Relaxed structures: P63/mmc Ru(10-10) on P-3m1 Ni2In3(10-10)

2 cells of Ru(10-10) on 1 of Ni2In3(10-10), with [0001] along [1-210]; the film is strained by +2.6% and −2.5% in the plane and +0.4% along its normal. The learned potential PET-MAD placed the film on the substrate, for up to three pairs of terminations. DFT then relaxed up to 6 Å on each side of the interface, with the rest of the substrate held and the rest of the film rigid, and the same atoms of each slab alone.

The interface (12 In, 8 Ni and 20 Ru atoms), relaxed in r2SCAN+rVV10:
40
Lattice="4.3771 0 0 0 5.2639 0 0 0 38.4" pbc="T T F"
In 2.192 4.986 6.576
In 4.375 1.887 7.732
Ni 0.003 4.534 7.855
Ni 2.189 0.733 9.116
In 2.189 3.366 9.172
In 0.001 0.034 10.37
In 2.187 1.847 11.66
Ni 2.19 4.503 11.652
Ni 0 0.744 12.897
In 0 3.402 12.897
In 2.189 0 14.16
In 0 1.862 15.424
Ni 0 4.52 15.424
Ni 2.189 0.743 16.674
In 2.189 3.402 16.704
In 0.001 0.007 17.908
In 2.191 1.781 19.209
Ni 2.19 4.497 19.334
In 0.003 3.366 20.21
Ni 0.004 0.685 20.417
Ru 2.193 0.62 21.857
Ru 2.192 3.286 21.881
Ru 0.005 1.939 22.654
Ru 0.004 4.623 22.665
Ru 2.193 4.588 24.148
Ru 2.193 1.954 24.158
Ru 0.004 0.645 24.932
Ru 0.003 3.274 24.931
Ru 2.192 0.642 26.513
Ru 2.192 3.273 26.501
Ru 0.002 1.959 27.278
Ru 0.002 4.591 27.278
Ru 2.191 1.957 28.862
Ru 2.191 4.589 28.862
Ru 0.005 0.641 29.638
Ru 0.005 3.273 29.638
Ru 2.191 0.64 31.161
Ru 2.191 3.272 31.161
Ru 4.376 1.956 31.818
Ru 4.376 4.588 31.818

The slab of P-3m1 Ni2In3(10-10) alone (12 In and 8 Ni atoms), relaxed in r2SCAN+rVV10:
20
Lattice="4.3771 0 0 0 5.2639 0 0 0 28" pbc="T T F"
In 2.192 4.986 7.047
In 4.375 1.887 8.204
Ni 0.003 4.534 8.326
Ni 2.189 0.733 9.587
In 2.189 3.366 9.643
In 0.001 0.034 10.841
In 2.187 1.847 12.131
Ni 2.19 4.503 12.123
Ni 0 0.744 13.368
In 0 3.402 13.368
In 2.189 0 14.632
In 0 1.862 15.895
Ni 0 4.52 15.895
Ni 2.189 0.76 17.14
In 2.188 3.396 17.215
In 0 0.012 18.357
Ni 2.188 4.575 19.713
In 2.189 1.881 19.834
Ni 0.001 0.845 20.715
In 0 3.537 20.922

The strained slab of P63/mmc Ru(10-10) alone (20 Ru atoms), relaxed in r2SCAN+rVV10:
20
Lattice="4.3771 0 0 0 5.2639 0 0 0 23.04" pbc="T T F"
Ru 2.197 0.643 6.578
Ru 2.196 3.275 6.578
Ru 0.011 1.959 7.244
Ru 0.01 4.591 7.244
Ru 2.199 1.959 8.795
Ru 2.199 4.591 8.795
Ru 0.009 0.643 9.551
Ru 0.009 3.275 9.551
Ru 2.198 0.643 11.138
Ru 2.198 3.275 11.138
Ru 0.009 1.96 11.899
Ru 0.009 4.591 11.899
Ru 2.197 1.957 13.483
Ru 2.197 4.589 13.483
Ru 0.012 0.641 14.259
Ru 0.012 3.273 14.259
Ru 2.198 0.64 15.783
Ru 2.198 3.272 15.783
Ru 0.005 1.957 16.439
Ru 0.005 4.589 16.439

The interface (12 In, 8 Ni and 20 Ru atoms), relaxed in r2SCAN+rVV10:
40
Lattice="4.3771 0 0 0 5.2639 0 0 0 38.4" pbc="T T F"
In 2.188 1.731 6.539
Ni 2.191 4.425 6.782
In 0.001 3.393 7.65
Ni 4.375 0.707 7.769
In 2.189 5.263 9.125
In 4.376 1.867 10.272
Ni 0.002 4.497 10.351
Ni 2.189 0.744 11.592
In 2.189 3.402 11.592
In 0 0 12.856
In 2.189 1.862 14.119
Ni 2.189 4.52 14.119
In 0 3.408 15.349
Ni 0 0.745 15.373
In 2.189 5.256 16.645
Ni 0 4.534 17.843
In 0.001 1.91 17.852
Ni 2.189 0.76 19.157
In 2.189 3.358 19.341
In 0.001 0.092 20.268
Ru 2.189 2.039 21.838
Ru 2.19 4.7 21.868
Ru 0 3.374 22.623
Ru 0 0.792 22.754
Ru 2.189 3.377 24.134
Ru 2.189 0.756 24.172
Ru 0.002 4.698 24.933
Ru 0.001 2.086 24.951
Ru 2.19 2.07 26.524
Ru 2.189 4.7 26.51
Ru 0 0.754 27.287
Ru 0 3.386 27.287
Ru 2.188 0.752 28.871
Ru 2.188 3.384 28.871
Ru 0.003 2.068 29.647
Ru 0.003 4.7 29.647
Ru 2.189 2.067 31.17
Ru 2.189 4.699 31.17
Ru 4.373 0.751 31.827
Ru 4.373 3.384 31.827

The slab of P-3m1 Ni2In3(10-10) alone (12 In and 8 Ni atoms), relaxed in r2SCAN+rVV10:
20
Lattice="4.3771 0 0 0 5.2639 0 0 0 28" pbc="T T F"
In 2.188 1.731 7.047
Ni 2.191 4.425 7.29
In 0.001 3.393 8.158
Ni 4.375 0.707 8.277
In 2.189 5.263 9.633
In 4.376 1.867 10.779
Ni 0.002 4.497 10.859
Ni 2.189 0.744 12.1
In 2.189 3.402 12.1
In 0 0 13.364
In 2.189 1.862 14.627
Ni 2.189 4.52 14.627
Ni 0 0.75 15.867
In 0 3.418 15.859
In 2.189 5.235 17.172
In 0.001 1.887 18.321
Ni 0 4.516 18.411
Ni 2.191 0.708 19.678
In 2.189 3.357 19.755
In 0.002 0.32 20.896
